Relaxed structures: amorphous SiO2/HfO2 with an oxide layer of 75% Ge and 25% Ga

Each slab has the added oxide between SiO2 below and HfO2 above. Learned potentials melted, quenched and relaxed it. DFT then relaxed only its middle, for up to 12 steps.

A slab (Ga2Ge6Hf24O111Si24), relaxed in r2SCAN:
167
Lattice="10.5 0 0 0 10.5 0 0 0 29" pbc="T T F"
O 6.755 5.609 5.291
O 3.919 6.022 5.281
O 9.316 6.219 5.298
O 10.026 8.776 5.297
O 8.464 3.611 5.465
O 1.366 6.71 5.464
O 8.96 0.891 5.68
Si 8.218 5.173 5.864
Si 10.4 7.28 5.865
O 2.693 2.35 5.978
O 5.055 3.831 6.032
Si 5.292 5.45 5.964
O 0.951 0.298 6.145
Si 9.948 10.167 6.148
Si 2.692 6.386 6.315
Si 8.991 2.382 6.384
Si 4.161 2.634 6.65
O 4.995 1.237 6.672
Si 1.38 1.749 6.743
O 0.071 2.704 6.657
O 3.12 7.67 7.209
O 5.401 6.365 7.331
O 5.299 9.043 7.283
O 2.547 5.173 7.408
O 8.339 5.241 7.483
O 10.437 7.407 7.496
O 9.418 9.768 7.646
O 8.08 2.36 7.738
Si 5.199 0.071 7.798
Si 4.609 7.704 7.866
O 3.86 3.095 8.172
O 1.715 1.569 8.307
O 6.625 0.3 8.506
Si 9.597 8.398 8.496
Si 3.162 4.442 8.736
O 3.906 0.121 8.777
O 8.208 7.57 8.765
Si 8.342 5.941 8.924
Si 7.296 1.703 8.962
O 6.261 2.885 9.373
O 4.427 5.041 9.536
O 4.707 7.746 9.463
O 1.947 3.825 9.658
O 7.055 5.365 9.737
Si 1.782 2.185 9.778
O 9.622 5.88 9.946
Si 5.843 4.333 10.024
O 10.057 8.84 9.982
O 8.36 1.254 10.092
O 9.713 3.486 10.341
Si 3.998 0.403 10.428
O 0.568 1.433 10.559
O 3.033 1.679 10.66
Si 9.589 1.954 10.841
Ge 4.196 7.973 11.094
O 5.359 0.896 11.169
Si 9.886 4.856 11.175
O 3.462 9.552 11.17
O 2.969 6.778 11.43
Si 9.712 8.467 11.52
O 5.609 4.034 11.581
O 8.31 7.643 11.792
O 0.819 5.18 11.889
O 0.511 7.691 12.027
O 5.628 7.999 12.106
Ga 5.295 2.386 12.219
O 8.723 4.742 12.348
Si 1.612 6.563 12.311
O 9.262 1.97 12.411
O 9.565 9.754 12.503
Si 7.049 7.693 12.83
Ge 8.386 3.245 13.2
O 6.795 2.556 13.491
O 4.03 2.306 13.588
O 6.856 6.448 13.822
O 2.038 6.688 13.859
O 7.475 8.981 13.884
Si 9.084 9.611 14.055
O 1.287 1.543 14.371
O 9.526 3.354 14.584
O 9.117 0.585 14.746
Ge 2.702 2.552 14.685
O 10.052 8.575 14.858
Ge 10.269 1.797 15.212
O 4.794 4.275 15.166
O 5.775 0.499 15.384
Hf 5.756 2.534 15.42
O 1.887 3.946 15.436
Hf 6.136 5.644 15.539
O 7.318 3.881 15.742
Hf 1.598 7.328 15.658
O 10.404 6.125 15.782
O 5.115 7.405 15.905
Hf 6.181 9.226 15.883
O 3.568 1.835 16.024
O 2.933 8.907 16.241
Hf 9.21 4.511 16.397
O 8.004 9.322 16.365
O 7.959 6.245 16.552
Hf 9.206 7.812 16.642
O 10.1 2.409 16.842
O 2.716 6.127 16.988
Ge 2.05 4.476 17.117
O 0.597 8.06 17.328
O 1.072 0.324 17.533
O 5.486 2.491 17.484
Si 3.933 2.097 17.604
O 5.472 5.502 17.642
Ge 2.562 9.93 17.643
O 0.444 4.709 17.808
Hf 4.448 7.249 17.905
O 5.906 8.64 17.935
O 2.941 3.324 18.104
O 3.7 0.642 18.28
O 8.373 4.231 18.297
O 8.995 8.383 18.677
O 8.461 1.197 18.797
O 2.691 8.555 18.819
Hf 10.342 1.398 18.866
Hf 6.618 4.922 19.201
Hf 0.561 8.395 19.291
Hf 9.816 4.934 19.575
Hf 7.172 8.278 19.584
Ga 7.003 1.379 19.8
O 8.061 6.218 19.771
O 5.609 6.811 19.78
O 0.149 3.099 19.925
O 6.284 3.076 19.991
O 0.469 6.541 19.977
O 6.483 10.128 20.045
O 0.375 10.244 19.982
O 4.29 1.367 21.633
O 9.54 1.372 21.631
O 4.293 4.868 21.634
O 9.543 4.873 21.632
O 4.295 8.373 21.636
O 9.547 8.365 21.634
O 1.565 1.367 21.827
O 6.814 1.368 21.83
O 1.568 4.868 21.829
O 6.818 4.869 21.828
O 1.573 8.367 21.827
O 6.821 8.366 21.829
Hf 0.451 3.118 22.114
Hf 5.7 3.119 22.117
Hf 0.453 6.618 22.118
Hf 5.704 6.617 22.118
Hf 0.453 10.116 22.114
Hf 5.701 10.116 22.118
Hf 3.036 1.366 23.216
Hf 8.285 1.368 23.215
Hf 3.036 4.865 23.217
Hf 8.288 4.868 23.217
Hf 3.039 8.366 23.219
Hf 8.29 8.366 23.218
O 1.887 3.115 23.643
O 4.327 3.117 23.586
O 7.137 3.119 23.644
O 9.578 3.12 23.583
O 1.889 6.618 23.647
O 4.33 6.615 23.587
O 7.14 6.617 23.646
O 9.581 6.617 23.589
O 1.888 10.115 23.643
O 4.33 10.118 23.591
O 7.139 10.116 23.644
O 9.58 10.12 23.582

A slab (Ga2Ge6Hf24O111Si24), relaxed in r2SCAN:
167
Lattice="10.5 0 0 0 10.5 0 0 0 29" pbc="T T F"
O 10.09 9.16 5.182
O 9.346 1.275 5.266
O 10.116 6.56 5.252
O 9.196 4.045 5.398
O 2.081 8.043 5.492
Si 0.441 7.893 5.763
O 7.469 5.895 5.932
Si 9.087 5.543 6.043
Si 9.2 10.285 5.958
O 4.703 9.292 6.082
O 7.614 9.796 6.054
O 5.853 1.203 6.248
Si 9.341 2.633 6.187
O 4.55 5.86 6.239
Si 3.198 8.731 6.564
Si 6.062 10.117 6.594
O 5.995 3.833 6.709
Si 6.083 5.442 6.705
O 0.166 2.857 7.089
Si 6.465 2.39 7.191
O 8.076 2.392 7.167
O 2.293 9.936 7.158
Si 3.392 6.002 7.44
O 0.282 7.858 7.405
O 10.027 10.475 7.363
O 1.754 5.787 7.507
O 9.614 5.577 7.62
O 3.493 7.612 7.717
O 6.267 6.156 8.149
Si 1.002 10.329 8.058
Si 0.398 6.431 8.216
O 6.15 9.936 8.21
O 3.85 4.76 8.41
O 1.461 1.271 8.639
Si 0.568 2.601 8.631
O 6.029 2.026 8.709
O 1.479 3.773 9.235
Si 6.256 0.568 9.395
O 0.858 9.486 9.429
O 9.702 2.379 9.475
Si 6.912 5.977 9.63
Si 3.041 3.984 9.651
O 0.386 6.486 9.801
O 3.735 2.559 9.898
O 7.263 4.401 9.901
O 7.764 0.494 10.014
O 8.297 6.788 10.066
O 5.068 0.412 10.495
Si 8.968 1.437 10.575
O 5.821 6.434 10.745
Si 3.79 1.332 10.943
Si 9.659 6.302 10.856
Si 1.023 10.21 10.873
O 2.382 0.565 10.975
O 2.998 4.693 11.094
O 10.162 0.549 11.229
Si 7.973 4.055 11.341
O 9.435 4.766 11.306
O 8.219 2.482 11.593
O 1.254 9.036 11.904
O 10.095 7.064 12.212
Si 5.989 6.066 12.328
O 3.977 1.892 12.455
O 7.025 4.794 12.454
O 2.131 6.615 12.49
Si 3.006 5.276 12.603
Si 0.998 7.724 12.753
O 4.551 5.657 12.899
O 6.597 7.398 13.076
O 9.267 8.912 13.669
O 2.402 4.346 13.81
O 3.64 10.179 13.776
Si 3.708 1.303 13.944
Ge 7.888 7.884 14.135
O 1.368 8.239 14.275
O 2.237 1.709 14.628
Ge 2.918 8.918 14.738
O 8.451 6.365 14.826
O 4.869 1.93 14.874
O 4.106 7.661 14.863
Ge 1.871 3.375 15.209
Ge 9.366 9.598 15.334
O 5.229 5.151 15.431
O 10.208 0.601 15.507
O 7.611 9.111 15.477
O 0.336 3.597 15.944
Ge 4.783 6.668 16.103
Hf 5.128 3.313 16.261
O 2.672 9.635 16.314
Ga 1.225 0.334 16.505
O 3.129 3.494 16.485
O 10.238 8.621 16.461
Hf 7.868 5.817 16.581
O 6.356 7.207 16.709
O 6.96 4.031 17.001
O 3.994 6.871 17.647
O 1.263 1.758 17.677
O 5.568 1.955 17.846
O 9.194 4.996 17.844
Hf 10.345 3.28 18.009
O 8.435 7.283 18.041
O 1.367 7.364 18.221
O 4.948 9.56 18.168
O 8.437 9.897 18.214
O 8.433 2.361 18.285
O 4.758 4.352 18.253
Hf 6.799 8.645 18.327
O 1.322 9.867 18.278
O 1.484 4.428 18.378
Hf 3.021 8.589 18.43
Ga 3.097 3.526 18.54
Hf 10.159 8.538 18.465
Ge 6.815 3.084 18.648
O 3.27 1.894 19.431
Hf 5.01 0.651 19.553
Hf 4.779 5.918 19.59
O 6.463 7.07 19.569
Hf 1.474 0.82 19.661
Hf 8.546 0.797 19.696
Hf 8.587 5.885 19.669
Hf 1.397 5.964 19.699
O 10.329 1.936 19.761
O 6.896 4.486 19.853
O 3.225 7.191 19.947
O 6.685 1.843 20.03
O 10.129 7.14 19.997
O 10.14 4.595 20.128
O 6.692 9.823 20.073
O 3.199 9.914 20.069
O 10.167 9.894 20.134
O 3.158 4.642 20.186
O 1.441 0.495 21.764
O 4.952 0.49 21.768
O 8.452 0.494 21.766
O 1.436 5.743 21.761
O 4.951 5.739 21.763
O 8.44 5.745 21.764
O 1.441 3.219 21.955
O 4.944 3.213 21.953
O 8.441 3.218 21.957
O 1.446 8.469 21.951
O 4.949 8.466 21.956
O 8.447 8.467 21.961
Hf 3.193 4.332 22.242
Hf 6.693 4.336 22.247
Hf 10.19 4.337 22.245
Hf 3.197 9.585 22.248
Hf 10.197 9.589 22.248
Hf 6.7 9.585 22.25
Hf 1.442 1.752 23.346
Hf 4.945 1.752 23.348
Hf 8.444 1.751 23.347
Hf 1.443 7.002 23.341
Hf 4.946 6.999 23.345
Hf 8.446 6.999 23.349
O 3.194 0.46 23.715
O 6.701 0.461 23.719
O 10.197 0.461 23.722
O 3.193 5.71 23.707
O 6.695 5.71 23.721
O 10.191 5.711 23.717
O 3.193 2.901 23.773
O 6.69 2.903 23.776
O 10.192 2.903 23.774
O 3.194 8.149 23.773
O 6.694 8.151 23.778
O 10.2 8.152 23.774

A slab (Ga2Ge6Hf24O111Si24), relaxed in r2SCAN:
167
Lattice="10.5 0 0 0 10.5 0 0 0 29" pbc="T T F"
O 8.869 8.301 5.264
O 10.175 5.834 5.386
O 0.759 0.532 5.522
O 6.502 7.397 5.512
O 6.655 10.052 5.515
O 0.396 3.266 5.567
O 6.299 2.237 5.651
O 8.28 4 5.666
O 0.887 8.255 5.826
Si 7.415 8.677 5.909
Si 10.03 7.358 5.952
Si 9.808 4.388 6.06
O 5.803 4.938 6.064
Si 6.811 3.659 6.258
Si 0.844 1.93 6.372
Si 6.358 0.833 6.496
Si 0.954 9.727 6.508
Si 6.037 6.415 6.707
O 2.39 1.992 6.935
O 4.859 0.7 7.212
O 2.43 9.941 7.176
O 4.779 7.23 7.349
O 7.738 0.859 7.394
O 9.678 7.114 7.516
O 10.159 9.803 7.53
Si 3.263 0.778 7.646
O 10.222 1.77 7.572
O 7.6 8.695 7.551
O 9.866 4.404 7.675
O 6.827 3.411 7.854
O 7.197 6.24 7.866
Si 9.21 0.554 8.041
Si 8.287 7.394 8.284
O 2.878 5.903 8.416
O 4.265 3.652 8.673
Si 3.914 7.117 8.692
Si 10.405 4.016 9.121
O 3.219 0.97 9.236
Si 5.899 3.581 9.171
O 1.537 3.807 9.179
Si 3 4.52 9.285
O 2.888 8.27 9.28
O 8.855 0.118 9.548
O 9.465 2.843 9.799
O 4.935 7.048 9.941
O 8.463 7.584 9.858
O 6.11 4.869 10.116
O 10.067 5.296 10.051
O 6.72 2.525 10.153
O 0.502 8.054 10.479
Si 2.066 8.424 10.684
Si 2.9 0.857 10.808
O 3.581 4.945 10.782
Si 8.196 2.74 10.857
Si 5.03 5.767 10.92
Si 8.164 10.42 10.993
Si 9.522 7.853 11.07
O 2.106 9.99 11.105
O 6.582 10.015 11.064
O 2.022 2.142 11.259
O 4.304 0.831 11.619
Si 9.726 5.059 11.619
O 8.334 1.364 11.704
O 8.425 4.073 11.787
O 8.982 9.232 11.767
O 2.639 7.467 11.874
O 9.461 6.587 12.123
O 0.543 4.296 12.207
Si 5.431 10.336 12.19
O 5.545 6.156 12.386
Si 1.236 2.851 12.49
O 4.766 8.958 12.759
O 0.049 1.863 12.959
O 6.194 0.557 13.449
Ga 5.821 7.606 13.425
O 2.351 3.091 13.638
Ga 2.904 7.496 13.619
O 0.789 9.843 13.964
Ge 10.371 0.783 14.306
O 7.18 8.447 14.31
Ge 7.21 10.176 14.566
O 8.676 0.6 14.73
O 4.42 7.032 14.725
O 1.493 7.284 14.685
O 3.693 1.224 15.22
Ge 2.345 2.403 15.225
Ge 1.025 8.817 15.408
O 0.79 1.651 15.564
O 6.222 10.427 16.089
O 10.02 9.068 16.223
O 2.522 9.284 16.218
O 2.828 3.654 16.29
Ge 4.887 1.05 16.433
O 5.974 5.24 16.444
Ge 4.788 6.485 16.403
O 5.245 2.446 17.426
O 5.029 7.887 17.481
O 3.746 5.799 17.699
O 4.418 0.094 17.919
O 8.116 2.891 17.924
O 7.95 8.132 17.935
O 8.018 0.125 18.089
O 0.932 0.193 18.086
O 0.811 2.936 18.063
Hf 6.508 4.095 18.068
Hf 2.411 4.228 18.125
O 8.129 5.388 18.094
O 0.796 5.455 18.057
O 0.981 8.167 18.119
Hf 9.71 9.317 18.207
Hf 2.52 9.461 18.203
Hf 6.396 9.336 18.255
Hf 9.711 4.111 18.516
O 2.965 2.708 19.366
Hf 0.968 1.529 19.542
Hf 4.584 1.541 19.548
Hf 8.012 1.525 19.531
Hf 4.464 6.764 19.505
Hf 7.966 6.809 19.509
Hf 0.981 6.806 19.559
O 2.919 7.997 19.614
O 6.24 2.711 19.724
O 6.09 5.363 19.717
O 9.678 7.903 19.757
O 6.175 7.953 19.774
O 6.2 0.127 19.92
O 9.688 2.69 19.948
O 2.75 0.231 19.965
O 9.756 0.169 19.979
O 2.717 5.417 19.974
O 9.745 5.416 20.071
O 0.97 1.297 21.638
O 4.474 1.293 21.637
O 7.978 1.296 21.642
O 0.974 6.548 21.65
O 4.476 6.543 21.647
O 7.981 6.545 21.646
O 0.977 4.021 21.846
O 4.473 4.017 21.836
O 7.979 4.019 21.841
O 0.978 9.268 21.838
O 4.479 9.266 21.832
O 7.982 9.268 21.835
Hf 2.727 5.135 22.133
Hf 6.226 5.134 22.127
Hf 9.728 5.137 22.134
Hf 2.728 10.383 22.117
Hf 6.23 10.384 22.121
Hf 9.729 10.387 22.124
Hf 0.975 2.545 23.228
Hf 4.474 2.545 23.223
Hf 7.976 2.548 23.228
Hf 0.979 7.801 23.233
Hf 4.48 7.799 23.227
Hf 7.981 7.8 23.228
O 2.724 1.252 23.589
O 6.225 1.252 23.594
O 9.726 1.255 23.598
O 2.728 6.506 23.604
O 6.231 6.504 23.598
O 9.728 6.507 23.608
O 6.229 8.946 23.649
O 2.728 3.694 23.66
O 6.223 3.694 23.651
O 9.725 3.696 23.66
O 2.731 8.949 23.651
O 9.729 8.951 23.656

A slab (Ga2Ge6Hf24O111Si24), relaxed in r2SCAN:
167
Lattice="10.5 0 0 0 10.5 0 0 0 29" pbc="T T F"
O 4.819 0.511 5.276
O 2.461 5.691 5.439
O 5.513 8.206 5.428
O 1.726 8.403 5.543
O 7.354 10.024 5.543
O 10.147 10.12 5.516
O 2.208 0.648 5.604
O 3.628 3.132 5.63
O 5.112 5.533 5.616
O 7.657 6.452 5.581
O 10.402 6.494 5.81
Si 5.764 9.775 5.871
Si 3.611 1.467 5.952
Si 3.704 4.766 6.042
Si 6.106 6.777 6.019
Si 1.202 9.896 6.022
Si 1.471 6.856 6.077
Si 8.765 9.824 6.36
Si 8.962 6.721 6.551
O 8.879 8.307 6.956
O 8.666 0.412 7.55
O 5.441 9.821 7.478
O 3.866 1.414 7.553
O 6.324 6.992 7.625
O 1.096 9.805 7.627
O 8.414 3.063 7.698
O 3.632 4.993 7.663
O 1.766 6.825 7.686
O 8.94 5.704 7.831
Si 7.987 1.631 8.347
Si 5.03 0.634 8.369
O 6.371 1.542 8.42
Si 3.048 6.274 8.507
Si 8.961 4.293 8.628
O 4.09 7.516 8.706
O 0.862 1.501 9.002
O 0.04 3.918 8.988
Si 5.655 7.158 9.098
Si 0.947 10.399 9.11
O 10.056 9.829 9.673
O 4.624 0.163 9.833
O 5.836 5.69 9.821
O 8.354 1.587 9.92
Si 0.715 2.805 9.927
O 2.482 5.832 9.972
O 8.256 4.198 10.104
O 0.558 7.547 10.165
O 6.138 8.245 10.197
O 2.14 10.029 10.161
O 2.112 3.21 10.538
O 8.558 7.797 10.689
Si 9.96 8.599 10.714
O 4.536 3.704 10.824
Si 8.642 2.819 10.898
Si 1.387 6.461 10.984
Si 3.502 10.402 10.959
O 10.216 2.608 11.206
Si 5.245 5.111 11.222
Si 7.245 8.478 11.389
Si 3.319 2.919 11.542
O 0.352 5.372 11.62
O 7.548 10.027 11.711
O 3.425 1.317 11.76
O 4.469 6.391 11.806
O 3.916 9.235 12.026
O 10.194 9.202 12.179
O 7.922 2.763 12.338
O 1.986 7.166 12.315
O 6.099 4.635 12.507
Ge 3.619 7.627 12.636
O 7.022 7.763 12.866
Hf 8.995 0.058 13.028
O 3.108 3.622 12.992
O 8.372 5.355 13.138
Si 7.398 4.059 13.217
Ge 10.14 5.388 13.192
O 0.107 1.071 13.678
O 10.422 3.85 13.876
O 10.064 6.814 14.213
O 7.611 0.792 14.409
O 3.85 7.41 14.364
Si 3.494 3.216 14.53
O 8.853 9.229 14.502
O 4.668 2.147 14.598
Ge 0.496 2.42 14.619
Hf 7.982 7.534 14.599
O 7.221 3.592 14.745
Ga 6.381 1.968 15.065
O 2.136 2.558 15.141
O 3.995 4.594 15.32
O 1.536 5.696 15.252
Ge 3.2 6.167 15.45
O 6.686 8.525 15.896
Ga 7.727 10.137 15.943
Ge 0.087 6.363 16.035
O 9.906 2.288 16.091
O 9.236 5.183 16.057
O 9.451 7.681 16.425
O 6.493 0.954 16.628
Ge 8.951 3.66 16.758
O 3.431 6.906 17.002
O 7.319 3.44 17.427
O 8.943 10.166 17.42
O 6.046 6.422 17.513
Hf 5.099 8.161 17.527
O 3.93 9.984 17.516
O 0.827 6.651 17.697
O 1.725 2.668 17.767
O 1.104 10.073 17.835
O 4.589 2.828 17.914
Hf 5.6 4.632 18.098
Hf 10.333 8.479 18.079
Hf 5.18 0.921 18.182
Hf 0.247 1.444 18.156
O 9.659 3.44 18.375
O 6.24 9.449 18.653
O 3.863 4.969 19.042
Hf 2.401 6.42 19.162
O 3.843 8.059 19.232
Hf 2.675 9.867 19.233
Hf 2.847 3.046 19.279
Hf 8.008 10.081 19.315
Hf 7.999 2.921 19.443
O 9.181 1.241 19.514
O 9.024 8.439 19.484
O 3.779 1.074 19.62
O 6.637 1.361 19.653
O 1.299 8.227 19.698
O 1.315 1.219 19.82
O 6.615 4.45 19.758
O 1.497 4.702 19.795
O 2.507 2.961 21.415
O 7.76 2.962 21.433
O 2.502 6.46 21.414
O 7.755 6.465 21.432
O 2.508 9.975 21.416
O 7.763 9.971 21.433
O 5.234 2.964 21.625
O 10.477 2.962 21.619
O 5.229 6.466 21.619
O 10.474 6.461 21.616
O 5.235 9.967 21.624
O 10.48 9.963 21.621
Hf 1.095 1.214 21.901
Hf 6.349 1.215 21.918
Hf 1.091 4.712 21.899
Hf 6.345 4.714 21.915
Hf 1.089 8.212 21.897
Hf 6.344 8.215 21.916
Hf 3.754 2.963 23.006
Hf 9.011 2.959 23.016
Hf 3.753 6.463 23.003
Hf 9.009 6.46 23.015
Hf 3.757 9.967 23.004
Hf 9.014 9.962 23.016
O 2.463 1.218 23.377
O 4.903 1.214 23.438
O 7.718 1.214 23.394
O 10.161 1.211 23.436
O 2.46 4.715 23.372
O 4.9 4.716 23.433
O 7.713 4.713 23.389
O 10.156 4.711 23.433
O 2.46 8.216 23.366
O 4.899 8.214 23.434
O 7.714 8.214 23.389
O 10.157 8.208 23.431

A slab (Ga2Ge6Hf24O111Si24), relaxed in r2SCAN:
167
Lattice="10.5 0 0 0 10.5 0 0 0 29" pbc="T T F"
O 3.032 5.545 5.23
O 3.666 2.724 5.307
O 1.016 7.548 5.265
O 8.821 7.913 5.531
O 10.329 9.98 5.455
O 4.324 0.111 5.691
O 6.169 8.656 5.655
O 1.853 0.997 5.838
O 6.963 6.157 5.895
Si 2.386 6.914 5.912
O 3.54 8.05 5.893
Si 10.304 8.427 5.934
O 9.912 2.078 5.952
Si 3.625 4.202 5.997
Si 3.38 1.358 6.159
Si 7.364 7.682 6.199
Si 4.714 9.126 6.236
Si 0.332 0.782 6.274
O 7.902 3.769 6.383
O 5.187 4.408 6.364
O 10.488 4.592 6.675
Si 6.7 4.818 6.741
Si 9.413 3.357 6.819
O 2.556 3.998 7.22
O 1.871 6.428 7.396
Si 1.29 4.928 7.632
O 10.494 8.426 7.564
O 3.558 1.579 7.766
O 7.48 7.823 7.798
O 4.841 9.188 7.838
O 0.295 0.471 7.877
O 9.469 2.91 8.38
O 6.757 5.049 8.352
Si 10.331 9.633 8.653
O 4.723 3.605 8.98
O 0.885 4.524 9.141
Si 4.299 2.052 9.15
O 5.442 0.896 9.283
Si 7.66 8.314 9.335
O 8.866 9.436 9.333
Si 5.053 9.81 9.306
Si 5.73 4.741 9.544
Si 10.408 3.315 9.64
O 0.988 9.355 9.723
O 6.318 9.017 9.921
O 3.664 9.638 10.133
O 0.715 2.043 10.222
O 4.775 5.934 10.169
O 7.911 7.025 10.296
O 3.607 2.107 10.623
O 6.849 4.518 10.717
Si 2.169 9.526 10.77
O 9.587 3.831 10.926
Si 7.437 5.913 11.395
O 1.827 0.256 11.742
O 2.149 8.242 11.743
Si 0.974 1.612 11.78
Si 4.703 5.831 11.827
Si 3.568 2.814 12.101
O 4.13 4.333 12.066
Si 9.87 4.642 12.284
O 0.736 5.475 12.26
O 6.178 6.328 12.309
O 8.617 5.645 12.431
O 10.052 1.364 12.504
O 1.981 2.692 12.503
O 3.865 6.74 12.825
O 4.516 2.088 13.199
O 7.139 2.053 13.194
Ge 3.11 8.225 13.198
O 10.071 8.02 13.292
Ge 8.667 1.294 13.586
O 9.792 3.695 13.629
Ga 0.688 6.666 13.592
O 8.292 10.082 13.632
O 3.388 9.694 14.026
Si 5.825 2.191 14.156
O 2.046 7.576 14.481
Ge 9.404 9.049 14.473
O 5.908 3.608 14.976
O 0.717 5.542 15.136
O 8.928 1.706 15.248
O 5.772 1.012 15.299
Ge 10.011 4.263 15.269
O 0.143 10.126 15.3
O 3.675 5.256 15.583
O 8.539 5.085 15.726
O 6.243 6.477 15.655
O 8.523 8.151 15.679
Hf 2.201 9.623 15.739
Ge 5.335 4.991 15.875
O 3.313 0.756 16.207
Ge 7.888 6.646 16.245
O 0.148 3.119 16.449
Hf 2.258 6.397 16.398
Si 4.859 0.858 16.638
O 3.403 8.273 16.564
O 0.86 7.935 16.717
Hf 9.974 1.088 16.788
O 5.7 4.686 17.622
O 5.409 2.021 17.685
O 1.207 5.222 17.823
O 5.037 10.149 17.791
O 1.418 10.347 17.75
O 8.332 1.74 17.853
O 9.19 9.979 17.871
O 8.039 6.82 17.975
O 3.437 6.359 18.186
Hf 7.048 3.212 18.331
Ga 0.133 3.768 18.292
O 8.816 4.246 18.294
Hf 0.173 8.689 18.394
Hf 3.915 8.463 18.511
O 0.331 2.004 18.79
O 5.401 7.522 19.349
O 2.022 8.057 19.251
Hf 5.022 5.646 19.41
Hf 8.478 0.518 19.55
O 3.396 1.917 19.548
Hf 8.74 5.816 19.539
Hf 1.794 0.824 19.563
Hf 5.12 0.886 19.569
Hf 1.711 6.077 19.606
O 10.246 7.139 19.59
O 6.855 2.044 19.902
O 6.872 4.772 19.955
O 3.546 9.933 19.992
O 6.899 9.989 20.015
O 0.036 4.675 20.061
O 3.322 4.85 20.14
O 10.416 10.089 20.085
O 1.65 0.658 21.704
O 5.157 0.66 21.699
O 8.66 0.654 21.708
O 1.646 5.906 21.704
O 5.155 5.905 21.701
O 8.652 5.904 21.704
O 1.65 3.381 21.893
O 5.153 3.384 21.894
O 8.651 3.377 21.893
O 1.654 8.633 21.896
O 5.158 8.635 21.884
O 8.66 8.63 21.896
Hf 3.401 4.501 22.186
Hf 6.904 4.502 22.188
Hf 10.399 4.5 22.186
Hf 3.407 9.753 22.182
Hf 6.911 9.753 22.183
Hf 10.407 9.753 22.193
Hf 1.652 1.917 23.285
Hf 5.154 1.918 23.283
Hf 8.653 1.916 23.289
Hf 1.651 7.167 23.285
Hf 5.154 7.17 23.278
Hf 8.653 7.165 23.286
O 3.409 0.629 23.65
O 6.905 0.629 23.652
O 10.408 0.628 23.665
O 3.402 3.07 23.713
O 6.902 3.07 23.717
O 10.401 3.068 23.714
O 3.402 5.881 23.65
O 6.904 5.879 23.656
O 10.401 5.876 23.656
O 3.408 8.32 23.707
O 6.902 8.321 23.708
O 10.404 8.318 23.721
